Relaxed surfaces of Na3CuTa4O12 (P42/nmc)

Miller indices refer to the conventional cell with roughly a = 7.7 Å, c = 7.8 Å. A slab's termination, or an adsorbate's site, needn't be the most stable one. Unless it was free, the lattice is the bulk crystal's, which may come from another functional.

A (110) slab (4 Cu, 12 Na, 48 O and 16 Ta atoms), relaxed in r2SCAN with the first 32 atoms held:
80
Lattice="7.7149 0 0 0 10.8693 0 0 0 25.1622" pbc="T T F"
Ta 0 0 11.211
Ta 3.857 0 11.211
O 5.786 0.418 11.211
Cu 1.929 2.717 11.211
Na 5.786 2.717 11.211
O 5.786 5.017 11.211
Ta 0 5.435 11.211
Ta 3.857 5.435 11.211
O 1.929 5.852 11.211
Na 1.929 8.152 11.211
Cu 5.786 8.152 11.211
O 1.929 10.452 11.211
O 3.473 1.651 12.278
O 0.384 3.784 12.278
O 4.242 7.085 12.278
O 7.331 9.218 12.278
O 0.182 1.044 12.885
O 3.675 4.391 12.885
O 7.533 6.478 12.885
O 4.04 9.826 12.885
O 5.786 2.717 13.511
O 1.929 8.152 13.511
Na 2.055 0 13.928
Na 5.913 0 13.928
Ta 0 2.717 13.928
Ta 3.857 2.717 13.928
Na 1.802 5.435 13.928
Na 5.66 5.435 13.928
Ta 0 8.152 13.928
Ta 3.857 8.152 13.928
O 1.929 2.717 14.346
O 5.786 8.152 14.346
O 7.545 1.188 7.485
O 4.028 4.246 7.485
O 0.17 6.623 7.485
O 3.687 9.681 7.485
Na 1.852 0.023 8.136
O 1.929 2.717 8.099
Na 2.005 5.411 8.136
Na 5.863 5.458 8.136
O 5.786 8.152 8.099
Na 5.71 10.846 8.136
Ta 0.048 2.553 8.633
Ta 3.809 2.882 8.633
Ta 7.667 7.988 8.633
Ta 3.905 8.316 8.633
O 5.786 2.717 8.808
O 1.929 8.152 8.808
O 3.73 0.951 9.479
O 0.127 4.484 9.479
O 3.985 6.386 9.479
O 7.588 9.918 9.479
O 0.398 1.718 10.271
O 3.46 3.716 10.271
O 7.317 7.153 10.271
O 4.255 9.151 10.271
O 4.088 1.005 14.909
O 7.485 4.43 14.909
O 3.627 6.439 14.909
O 0.23 9.865 14.909
O 7.502 1.613 15.557
O 4.071 3.822 15.557
O 0.213 7.048 15.557
O 3.644 9.256 15.557
Ta 3.919 0.18 16.554
Ta 7.654 5.255 16.554
Ta 3.796 5.614 16.554
Ta 0.061 10.69 16.554
O 1.99 0.41 16.779
O 1.867 5.025 16.779
O 5.725 5.844 16.779
O 5.848 10.46 16.779
Na 1.929 2.717 16.855
Na 5.786 8.152 16.855
O 4.319 1.623 17.637
O 7.254 3.812 17.637
O 3.396 7.058 17.637
O 0.461 9.246 17.637
Cu 5.786 2.717 17.666
Cu 1.929 8.152 17.666

A (001) slab (4 Cu, 12 Na, 48 O and 16 Ta atoms), relaxed in r2SCAN:
80
Lattice="7.6858 0 0 0 7.6858 0 0 0 30.3298" pbc="T T F"
O 4.434 5.321 6.756
O 7.094 5.321 6.756
O 1.921 3.426 7.236
Na 5.764 6.951 7.805
Ta 0.478 4.564 7.909
Ta 3.365 4.564 7.909
O 1.921 5.906 8.136
Na 1.921 0.843 8.62
O 4.142 0.265 9.246
O 7.386 0.265 9.246
O 4.256 3.718 9.294
O 7.273 3.718 9.294
Na 5.764 2.001 9.448
Cu 1.921 5.548 9.995
O 1.921 3.575 10.945
O 1.921 0.432 10.96
Ta 3.886 0.055 11.065
Ta 7.643 0.055 11.065
O 0.321 5.806 11.11
O 3.522 5.806 11.11
Ta 3.875 3.848 11.431
Ta 7.654 3.848 11.431
O 5.764 7.38 11.505
O 4.272 1.969 11.551
O 7.256 1.969 11.551
O 5.764 4.281 11.61
Na 1.921 1.895 13.128
Cu 5.764 1.917 13.248
O 0.392 4.032 13.238
O 3.451 4.032 13.238
O 0.361 7.59 13.2
O 3.482 7.59 13.2
Na 1.921 5.833 13.269
Na 5.764 5.895 13.316
O 5.764 0.459 14.734
O 5.764 3.476 14.768
Ta 0.027 0.065 15.033
Ta 3.816 0.065 15.033
O 0.431 1.977 15.122
O 3.411 1.977 15.122
O 4.274 5.82 15.208
O 7.254 5.82 15.208
Ta 3.87 3.908 15.296
Ta 7.658 3.908 15.296
O 1.921 4.302 15.595
O 1.921 7.319 15.562
Na 1.921 2.052 17.014
O 4.235 0.189 17.092
O 7.294 0.189 17.092
Na 5.764 1.99 17.061
O 4.204 3.747 17.13
O 7.325 3.747 17.13
Cu 1.921 5.76 17.082
Na 5.764 5.738 17.202
O 1.921 0.438 18.719
O 1.921 3.537 18.824
O 0.429 5.812 18.779
O 3.413 5.812 18.779
Ta 0.032 0.005 18.898
Ta 3.811 0.005 18.898
O 4.164 1.963 19.22
O 7.365 1.963 19.22
Ta 0.043 3.898 19.265
Ta 3.8 3.898 19.265
O 5.764 4.275 19.37
O 5.764 7.418 19.385
Cu 5.764 1.706 20.335
Na 1.921 5.844 20.882
O 0.413 7.561 21.036
O 3.43 7.561 21.036
O 0.299 4.108 21.084
O 3.544 4.108 21.084
Na 5.764 4.686 21.71
O 5.764 2.064 22.194
Ta 4.321 0.721 22.421
Ta 7.208 0.721 22.421
Na 1.921 3.108 22.525
O 5.764 7.269 23.094
O 0.591 1.478 23.573
O 3.251 1.478 23.573

A (101) slab (4 Cu, 12 Na, 48 O and 16 Ta atoms), relaxed in r2SCAN with the first 32 atoms held:
80
Lattice="7.6858 0 0 0 10.8899 0 0 0 25.452" pbc="T T F"
O 1.921 5.671 10.88
Na 1.921 8.119 11.235
Ta 0 0.041 11.325
Ta 3.843 0.041 11.325
O 1.921 0.605 11.303
Cu 1.921 2.764 11.325
Ta 0 5.486 11.325
Ta 3.843 5.486 11.325
Cu 5.764 8.209 11.325
O 5.764 10.367 11.346
Na 5.764 2.853 11.414
O 5.764 5.301 11.769
O 0.413 3.858 12.415
O 3.43 3.858 12.415
O 0.445 9.446 12.557
O 3.398 9.446 12.557
O 4.138 1.199 12.895
O 7.39 1.199 12.895
O 0.295 6.644 12.895
O 3.548 6.644 12.895
O 5.764 8.238 13.483
O 5.764 3.218 13.86
Na 5.764 0.052 14.047
Ta 0 2.774 14.047
Ta 3.843 2.774 14.047
Na 1.921 5.496 14.047
Ta 0 8.219 14.047
Ta 3.843 8.219 14.047
Na 1.921 10.852 13.958
Na 5.764 5.586 14.136
O 1.921 2.331 14.234
O 1.921 8.2 14.611
O 0.122 1.352 7.538
O 3.721 1.352 7.538
O 3.925 6.763 7.618
O 7.604 6.763 7.618
Na 5.764 0.225 7.832
Na 5.764 5.45 8.085
O 5.764 3.1 8.166
Na 1.921 0.077 8.278
O 5.764 8.804 8.281
Na 1.921 5.612 8.389
O 1.921 8.287 8.648
Ta 3.892 2.706 8.71
Ta 7.636 2.706 8.71
O 1.921 3.139 8.736
Ta 3.927 8.167 8.735
Ta 7.602 8.167 8.735
O 0.214 10.029 9.649
O 3.629 10.029 9.649
O 4.085 4.586 9.653
O 7.444 4.586 9.653
O 4.225 1.738 10.248
O 7.303 1.738 10.248
O 4.197 7.29 10.371
O 7.331 7.29 10.371
O 4.042 9.947 15.1
O 7.487 9.947 15.1
O 0.188 4.516 15.198
O 3.655 4.516 15.198
O 4.234 7.139 15.585
O 7.294 7.139 15.585
O 4.072 1.743 15.66
O 7.456 1.743 15.66
Ta 3.855 10.827 16.72
Ta 7.673 10.827 16.72
Na 1.921 2.766 16.849
Ta 3.847 5.513 16.769
Ta 7.681 5.513 16.769
O 1.921 0.482 16.879
O 1.921 6.067 17.085
O 5.764 0.085 17.234
Na 5.764 8.289 17.25
O 5.764 5.928 17.255
Cu 1.921 8.183 17.455
O 0.299 9.29 17.683
O 3.544 9.29 17.683
Cu 5.764 3.539 17.942
O 3.943 4.032 17.874
O 7.586 4.032 17.874

A (211) slab (8 Cu, 24 Na, 96 O and 32 Ta atoms), relaxed in r2SCAN with the first 77 atoms held:
160
Lattice="10.8899 0 0 -0.0412 13.3289 0 0 0 29.4367" pbc="T T F"
O 0.444 7.908 11.796
Na 8.188 1.091 11.903
Na 2.653 1.164 11.852
Ta 2.733 4.423 11.903
Ta 8.178 4.423 11.903
Na 8.167 7.756 11.903
Ta 2.712 11.088 11.903
Ta 8.157 11.088 11.903
O 5.022 0.939 12.011
Na 2.812 7.683 11.955
O 0.001 0.63 12.229
O 6.549 3.295 12.194
O 1.248 3.16 12.25
O 9.336 2.97 12.568
O 9.315 9.635 12.568
O 1.084 10.436 12.869
O 6.672 10.338 12.978
O 3.891 3.311 13.05
O 3.87 9.975 13.05
O 2.897 12.559 13.217
Na 5.345 12.269 13.422
Ta 0.021 2.199 13.473
Ta 5.466 2.199 13.473
Cu 0.01 5.531 13.473
O 2.169 5.514 13.486
Na 5.545 5.458 13.525
Ta 0 8.864 13.473
Ta 5.445 8.864 13.473
Cu -0.01 12.196 13.473
O 8.721 12.213 13.461
O 7.993 5.168 13.729
O 7.04 1.088 13.896
O 7.02 7.752 13.896
O 4.218 7.389 13.968
O 9.806 7.292 14.077
O 1.595 1.428 14.379
O 1.575 8.093 14.379
O 9.684 1.239 14.696
O 0.04 3.768 14.718
O 4.382 1.104 14.752
O 5.909 3.46 14.935
Na 2.743 3.307 15.043
Ta 2.733 6.639 15.043
Ta 8.178 6.639 15.043
Na 2.722 9.972 15.043
Na 8.078 10.045 14.991
Ta 2.712 13.304 15.043
Ta 8.157 13.304 15.043
Na 8.278 3.234 15.095
O 10.446 9.819 15.151
O 1.084 12.175 15.334
O 5.426 9.511 15.368
O 6.672 12.04 15.39
O 3.891 5.186 15.707
O 3.87 11.85 15.707
O 6.549 5.987 16.009
O 1.248 5.889 16.118
O 9.336 5.527 16.19
O 9.315 12.191 16.19
O 8.363 8.11 16.357
Cu 5.476 1.083 16.613
O 7.635 1.065 16.625
Ta 0.021 4.415 16.613
Ta 5.466 4.415 16.613
Cu 5.455 7.747 16.613
O 3.297 7.765 16.6
Na 10.811 7.82 16.561
Ta 0 11.079 16.613
Ta 5.445 11.079 16.613
Na 0.121 1.01 16.664
O 2.568 0.72 16.869
O 1.595 3.304 17.036
O 1.575 9.968 17.036
O 9.684 2.941 17.108
O 4.382 2.843 17.217
O 7.04 3.644 17.518
O 7.02 10.309 17.518
O 8.222 2.697 7.393
O 8.306 9.707 7.644
Na 8.711 4.912 7.826
Na 8.055 11.841 8.472
O 5.962 12.458 8.726
O 10.584 5.467 8.897
O 6.444 7.547 8.913
Ta 7.945 2.199 9.066
Ta 7.946 8.706 9.053
O 5.531 4.859 9.189
Na 1.125 3.426 9.256
O 0.844 1.167 9.475
O 6.175 1.679 9.555
O 9.058 0.814 9.677
O 9.529 7.889 9.723
Cu 4.74 2.852 9.773
O 8.393 3.735 10.038
Ta 5.584 6.288 10.247
Ta 5.5 13.16 10.303
O 3.117 3.414 10.366
Ta 10.848 6.427 10.418
Na 0.258 9.89 10.446
O 7.524 9.904 10.405
Cu 4.414 9.083 10.483
Ta 10.825 13.291 10.461
O 2.664 9.667 10.609
O 9.506 11.706 10.583
O 1.66 5.723 10.763
O 1.352 12.082 10.75
O 4.115 12.004 10.857
O 7.154 5.931 11.2
O 6.965 12.551 11.326
O 4.234 5.752 11.492
O 5.561 8.151 11.599
O 9.798 5.562 11.698
O 9.698 10.003 17.838
O 4.229 10.238 17.848
O 5.354 12.732 17.771
Na 2.578 5.495 17.941
Na 2.829 12.108 18.008
Ta 8.191 8.763 18.073
O 0.528 12.314 18.084
Ta 2.75 2.143 18.241
O 4.913 5.538 18.195
Ta 2.838 8.911 18.195
Ta 8.224 2.279 18.293
O 10.855 5.289 18.43
Na 8.266 12.035 18.46
O 1.412 7.597 18.561
Na 8.285 5.344 18.715
O 6.552 8.014 18.836
O 9.378 0.726 18.875
O 9.247 7.431 18.926
O 1.203 1.407 19.15
O 6.684 1.518 19.423
O 2.839 3.78 19.353
Ta 5.548 0.003 19.549
O 3.872 1.178 19.493
O 3.982 8.229 19.564
O 2.141 10.211 19.587
Ta 10.834 13.194 19.639
O 8.81 3.293 19.725
Ta 5.272 6.574 19.698
Ta 0.16 6.847 19.736
Na 5.557 10.085 19.863
O 6.682 12.087 20.107
O 9.876 11.751 20.289
O 6.664 5.717 20.432
O 4.113 12.099 20.546
Cu 10.39 3.35 20.637
Cu 10.281 10.033 20.622
O 10.85 8.343 20.828
Na 5.984 3.525 20.922
O 3.911 5.968 20.874
O 1.251 5.992 20.995
Ta 2.487 11.32 21.047
Ta 2.595 4.376 21.105
O 1.301 12.826 21.128
Na 2.489 1.446 21.527
O 1.091 3.332 21.516
Na 2.369 8.04 21.662
O 3.819 3.385 21.995
O 2.687 10.244 22.443

A (210) slab (6 Cu, 18 Na, 72 O and 24 Ta atoms), relaxed in r2SCAN with the first 48 atoms held:
120
Lattice="7.7149 0 0 0 17.1859 0 0 0 26.5462" pbc="T T F"
O 4.04 4.957 11.149
O 7.331 13.564 11.178
Cu 1.929 0.859 11.547
Na 5.786 0.859 11.547
Na 1.802 9.452 11.547
Na 5.66 9.452 11.547
O 7.331 5.341 11.917
O 4.04 13.948 11.946
O 1.929 12.162 12.01
O 7.533 8.132 12.207
O 3.473 16.696 12.222
O 5.786 3.041 12.275
Ta 0 3.437 12.407
Ta 3.857 3.437 12.407
Ta 0 12.03 12.407
Ta 3.857 12.03 12.407
O 1.929 3.833 12.539
O 4.242 7.364 12.591
O 0.182 15.928 12.606
O 5.786 11.898 12.803
O 0.384 1.534 12.896
O 3.675 10.112 12.868
Na 1.929 6.015 13.266
Cu 5.786 6.015 13.266
Na 2.055 14.608 13.266
Na 5.913 14.608 13.266
O 0.384 10.496 13.635
O 5.786 0.132 13.729
O 3.675 1.918 13.664
O 4.242 4.666 13.94
O 0.182 13.288 13.926
O 1.929 8.197 13.993
Ta 0 0 14.125
Ta 3.857 0 14.125
Ta 0 8.593 14.125
Ta 3.857 8.593 14.125
O 7.533 3.898 14.324
O 5.786 8.989 14.257
O 3.473 12.52 14.31
O 1.929 17.054 14.521
O 7.331 6.69 14.615
O 4.04 15.268 14.586
Na 1.802 2.578 14.984
Na 5.66 2.578 14.984
Cu 1.929 11.171 14.984
Na 5.786 11.171 14.984
O 4.04 7.074 15.383
O 7.331 15.652 15.354
O 7.481 0.539 7.547
Na 1.644 16.396 8.049
Na 5.787 16.256 8.115
O 7.223 12.048 8.356
O 1.904 1.864 8.544
O 4.009 3.52 8.496
O 5.618 9.971 8.517
O 1.956 10.593 8.642
Cu 5.808 13.2 8.702
O 7.6 15 8.8
Ta 7.651 10.364 9.011
Ta 0.042 1.49 9.065
Ta 3.795 1.838 9.126
O 0.101 5.605 9.143
Ta 3.856 10.25 9.114
Na 1.481 13.201 9.131
O 4.335 14.221 9.134
O 3.697 16.936 9.169
O 5.762 1.634 9.283
Na 1.888 4.251 9.365
O 0.133 8.489 9.424
Na 5.931 4.25 9.597
O 3.605 8.73 10.085
O 5.653 6.983 10.167
O 0.441 0.159 10.3
O 0.134 3.019 10.434
Ta 7.661 6.77 10.481
O 4.168 11.373 10.494
O 1.947 15.05 10.505
Ta 3.845 15.414 10.514
Ta 7.647 15.379 10.608
O 1.977 6.77 10.82
O 7.549 10.785 10.83
O 5.784 15.904 10.784
O 3.433 2.155 10.931
Ta 3.91 6.796 10.863
O 1.904 5.196 15.554
O 7.486 1.281 15.656
O 3.49 9.852 15.694
Ta 0.001 13.858 15.666
O 5.858 13.385 15.808
Ta 3.808 5.224 15.947
Ta 7.666 5.23 16.013
Ta 3.9 13.852 16.031
O 4.09 0.522 16.058
O 0.149 9.069 16.11
O 1.855 14.127 16.141
O 3.65 3.2 16.225
O 5.769 4.891 16.216
O 0.328 11.875 16.24
Na 2.197 16.297 16.86
O 3.775 12.244 17.202
O 0.256 3.578 17.324
Ta 0.05 10.417 17.314
O 0.045 6.434 17.396
Na 5.568 7.376 17.351
O 4.248 15.058 17.356
Ta 7.652 1.506 17.482
Ta 3.822 1.896 17.5
Ta 3.657 10.323 17.512
O 1.876 1.196 17.571
O 3.722 5.657 17.728
O 5.927 10.494 17.667
O 5.734 2.048 17.847
Cu 5.713 16.072 17.751
Na 2.145 7.203 18.029
O 7.236 17.008 18.112
O 1.762 10.331 18.192
Cu 1.773 3.6 18.413
O 4.009 8.767 18.351
Na 5.426 4.288 18.563
O 3.412 2.932 19.018

A (112) slab (8 Cu, 24 Na, 96 O and 32 Ta atoms), relaxed in r2SCAN with the first 56 atoms held:
160
Lattice="10.8693 0 0 0 13.329 0 0 0 27.3718" pbc="T T F"
O 1.044 1.293 11.693
O 4.391 7.957 11.693
O 3.784 0.681 11.88
O 1.651 7.345 11.88
O 6.478 1.504 11.991
O 9.826 8.168 11.991
O 9.218 1.126 12.507
O 7.085 7.79 12.507
O 8.152 3.706 12.569
O 8.152 10.371 12.569
Na 0 3.293 12.707
Na 5.435 9.957 12.707
Ta 0 0.034 12.811
Ta 5.435 0.034 12.811
Ta 0 6.698 12.811
Ta 5.435 6.698 12.811
Na 5.435 3.439 12.914
Na 0 10.104 12.914
O 2.717 3.025 13.052
O 3.784 5.606 13.115
O 2.717 9.69 13.052
O 1.651 12.271 13.115
O 1.044 5.228 13.631
O 4.391 11.892 13.631
O 9.218 6.051 13.741
O 7.085 12.715 13.741
O 6.478 5.439 13.928
O 9.826 12.103 13.928
O 0.418 1.15 14.383
Na 2.717 1.15 14.383
O 5.017 1.15 14.383
Cu 8.152 1.15 14.383
Ta 2.717 4.482 14.383
Ta 8.152 4.482 14.383
O 0.418 7.815 14.383
Na 2.717 7.815 14.383
O 5.017 7.815 14.383
Cu 8.152 7.815 14.383
Ta 2.717 11.147 14.383
Ta 8.152 11.147 14.383
O 9.826 3.526 14.839
O 6.478 10.19 14.839
O 7.085 2.914 15.026
O 9.218 9.578 15.026
O 4.391 3.737 15.136
O 1.044 10.401 15.136
O 1.651 3.359 15.652
O 2.717 5.939 15.714
O 3.784 10.023 15.652
O 2.717 12.604 15.714
Na 0 5.525 15.853
Na 5.435 12.19 15.853
Ta 0 2.266 15.956
Ta 5.435 2.266 15.956
Ta 0 8.931 15.956
Ta 5.435 8.931 15.956
O 6.892 0.332 6.998
O 9.412 6.996 6.998
O 9.381 1.413 7.395
O 6.923 8.078 7.395
Na 4.991 1.146 7.53
Na 0.444 7.81 7.53
Cu 8.874 3.133 7.734
Cu 7.43 9.797 7.734
Na 2.665 3.939 7.873
Na 2.77 10.603 7.873
Ta 8.283 0.099 8.089
O 0.622 3.114 8.136
O 4.813 3.276 8.075
Ta 8.021 6.764 8.089
O 4.813 9.778 8.136
O 0.622 9.941 8.075
O 6.372 5.602 8.376
O 9.931 12.267 8.376
O 9.016 4.836 8.557
O 0.892 5.804 8.637
O 7.288 11.501 8.557
O 4.542 12.468 8.637
Na 0.504 0.893 8.673
Na 4.93 7.558 8.673
Ta 10.659 4.183 9.312
Ta 5.645 10.848 9.312
Ta 5.508 4.261 9.41
Ta 10.796 10.925 9.41
O 3.572 5.501 9.457
O 1.863 12.166 9.457
O 2.943 1.27 9.561
O 2.492 7.935 9.561
O 8.033 0.766 9.871
O 8.271 7.43 9.871
O 7.051 3.341 10.007
O 9.253 10.005 10.007
Ta 1.874 6.236 10.168
Ta 3.56 12.9 10.168
O 9.796 2.979 10.536
O 1.636 3.871 10.488
O 6.508 9.644 10.536
O 3.798 10.536 10.488
O 4.33 3.266 10.854
O 1.105 9.93 10.854
Na 8.141 5.483 11.113
O 10.819 5.685 11.063
Na 8.163 12.147 11.113
O 5.485 12.35 11.063
Ta 8.115 2.202 11.227
Ta 2.636 2.41 11.195
Ta 8.189 8.866 11.227
Ta 2.799 9.075 11.195
Cu 3.805 5.243 11.308
O 5.835 5.569 11.254
Cu 1.629 11.908 11.308
O 10.469 12.233 11.254
Na 5.428 5.81 15.899
Na 0.006 12.474 15.899
O 8.114 5.287 16.197
O 8.19 11.951 16.197
O 9.219 1.218 16.269
O 7.085 7.882 16.269
O 6.491 0.812 16.79
O 9.813 7.476 16.79
O 3.784 1.695 16.909
O 1.651 8.359 16.909
O 1.002 0.998 17.017
O 4.433 7.663 17.017
Cu 2.947 3.496 17.295
Cu 2.487 10.16 17.295
Na 8.189 3.331 17.37
Na 8.115 9.996 17.37
O 5.963 3.404 17.526
O 10.341 10.069 17.526
Ta 8.157 0.209 17.629
O 10.48 3.397 17.582
Ta 8.147 6.874 17.629
O 5.824 10.062 17.582
Ta 2.702 0.247 17.73
Ta 2.732 6.911 17.73
O 1.047 5.922 18.185
O 4.388 12.587 18.185
O 3.547 5.047 18.269
O 1.887 11.712 18.269
O 6.368 6.094 18.412
O 9.936 12.758 18.412
O 8.267 1.569 18.847
Ta 5.321 4.608 18.801
O 8.037 8.234 18.847
Ta 0.113 11.272 18.801
Ta 10.685 4.717 18.902
O 9.02 5.574 18.918
Ta 5.619 11.381 18.902
O 7.284 12.238 18.918
O 2.315 0.933 19.316
O 3.12 7.597 19.316
Na 0.103 1.587 19.428
Na 5.332 8.251 19.428
O 0.181 3.821 20.383
O 5.63 3.904 20.408
O 5.254 10.486 20.383
O 10.674 10.568 20.408
Na 6.854 2.076 20.469
Na 9.45 8.74 20.469

A (100) slab (8 Cu, 24 Na, 96 O and 32 Ta atoms), relaxed in r2SCAN with the first 64 atoms held:
160
Lattice="7.7149 0 0 0 15.3715 0 0 0 30.2715" pbc="T T F"
O 4.04 1.921 12.769
O 0.384 5.764 12.801
O 4.04 9.607 12.769
O 0.384 13.45 12.801
O 5.786 4.138 12.919
O 5.786 7.39 12.919
O 5.786 11.824 12.919
O 5.786 15.076 12.919
Ta 0 0 13.214
Ta 3.857 0 13.214
Ta 0 3.843 13.214
Ta 3.857 3.843 13.214
Ta 0 7.686 13.214
Ta 3.857 7.686 13.214
Ta 0 11.529 13.214
Ta 3.857 11.529 13.214
O 1.929 0.295 13.51
O 1.929 3.548 13.51
O 1.929 7.981 13.51
O 1.929 11.233 13.51
O 7.331 1.921 13.627
O 7.331 9.607 13.627
O 3.675 5.764 13.66
O 3.675 13.45 13.66
O 4.242 0.413 15.136
Na 1.929 1.921 15.136
Cu 5.786 1.921 15.136
O 4.242 3.43 15.136
O 7.533 4.288 15.136
Na 1.802 5.764 15.136
Na 5.66 5.764 15.136
O 7.533 7.24 15.136
O 4.242 8.099 15.136
Na 1.929 9.607 15.136
Cu 5.786 9.607 15.136
O 4.242 11.115 15.136
O 7.533 11.974 15.136
Na 1.802 13.45 15.136
Na 5.66 13.45 15.136
O 7.533 14.926 15.136
O 7.331 1.921 16.644
O 3.675 5.764 16.612
O 7.331 9.607 16.644
O 3.675 13.45 16.612
O 1.929 0.295 16.762
O 1.929 3.548 16.762
O 1.929 7.981 16.762
O 1.929 11.233 16.762
Ta 0 0 17.057
Ta 3.857 0 17.057
Ta 0 3.843 17.057
Ta 3.857 3.843 17.057
Ta 0 7.686 17.057
Ta 3.857 7.686 17.057
Ta 0 11.529 17.057
Ta 3.857 11.529 17.057
O 5.786 4.138 17.352
O 5.786 7.39 17.352
O 5.786 11.824 17.352
O 5.786 15.076 17.352
O 4.04 1.921 17.503
O 0.384 5.764 17.47
O 4.04 9.607 17.503
O 0.384 13.45 17.47
Na 5.739 13.165 7.23
Na 2.326 9.645 7.302
O 7.587 11.92 7.437
O 4.264 8.226 7.45
O 4.271 11.135 7.46
Na 1.629 13.484 7.477
O 7.375 14.84 7.455
Cu 5.667 9.69 7.671
O 7.345 9.459 8.713
O 3.766 13.559 8.674
O 7.463 1.998 8.903
O 1.893 3.697 8.94
O 3.788 5.7 8.855
O 1.924 0.192 8.96
O 1.89 7.907 8.965
Ta 7.661 0.013 9.132
Ta 3.909 7.674 9.135
O 1.945 11.237 9.052
O 0.065 5.765 9.193
Ta 0.002 11.544 9.2
Ta 3.905 11.477 9.25
O 3.938 1.92 9.416
Ta 0.011 3.794 9.433
Ta 3.76 3.9 9.454
O 5.744 3.964 9.544
Ta 0.034 7.703 9.458
Ta 3.762 15.299 9.494
O 5.71 15.243 9.643
O 5.796 7.504 9.699
O 5.797 11.763 9.705
O 0.32 13.439 9.746
O 3.959 9.605 9.79
Cu 1.793 13.076 11.132
Na 5.898 1.788 11.164
O 0.242 3.481 11.244
Na 5.615 5.802 11.195
Na 2.117 9.706 11.246
Na 5.844 9.703 11.249
Na 6.023 13.449 11.243
O 0.15 0.424 11.33
Na 1.971 1.791 11.298
O 3.458 4.208 11.262
O 3.495 7.242 11.312
O 0.259 8.109 11.26
O 0.181 11.053 11.331
O 3.461 11.973 11.316
O 3.423 15.014 11.287
Cu 1.982 6.069 11.659
Cu 1.982 13.755 18.613
O 0.181 3.367 18.941
O 0.15 8.11 18.941
O 0.259 0.423 19.012
Na 2.117 2.02 19.026
Na 5.844 2.017 19.023
O 3.461 4.287 18.955
Na 6.023 5.763 19.028
O 3.423 7.328 18.984
Na 1.971 9.477 18.973
O 0.242 11.167 19.027
O 3.458 11.893 19.01
O 3.495 14.928 18.959
Cu 1.793 5.39 19.14
Na 5.898 9.474 19.107
Na 5.615 13.487 19.077
O 3.959 1.92 20.482
O 0.32 5.754 20.526
O 5.797 4.077 20.567
O 5.71 7.557 20.628
O 5.796 15.19 20.572
O 5.744 11.649 20.728
Ta 0.034 0.017 20.813
Ta 3.762 7.613 20.777
Ta 0.011 11.48 20.839
Ta 3.76 11.586 20.817
O 3.938 9.606 20.856
Ta 3.905 3.791 21.022
Ta 0.002 3.858 21.072
Ta 7.661 7.699 21.14
O 0.065 13.451 21.078
Ta 3.909 15.359 21.136
O 1.945 3.551 21.219
O 1.89 0.221 21.307
O 1.924 7.877 21.311
O 1.893 11.382 21.332
O 7.463 9.684 21.368
O 3.788 13.385 21.417
O 7.345 1.773 21.559
O 3.766 5.873 21.598
Cu 5.667 2.004 22.6
O 4.264 0.541 22.821
O 4.271 3.449 22.812
O 7.587 4.234 22.835
Na 1.629 5.798 22.794
O 7.375 7.154 22.817
Na 2.326 1.959 22.969
Na 5.739 5.479 23.041
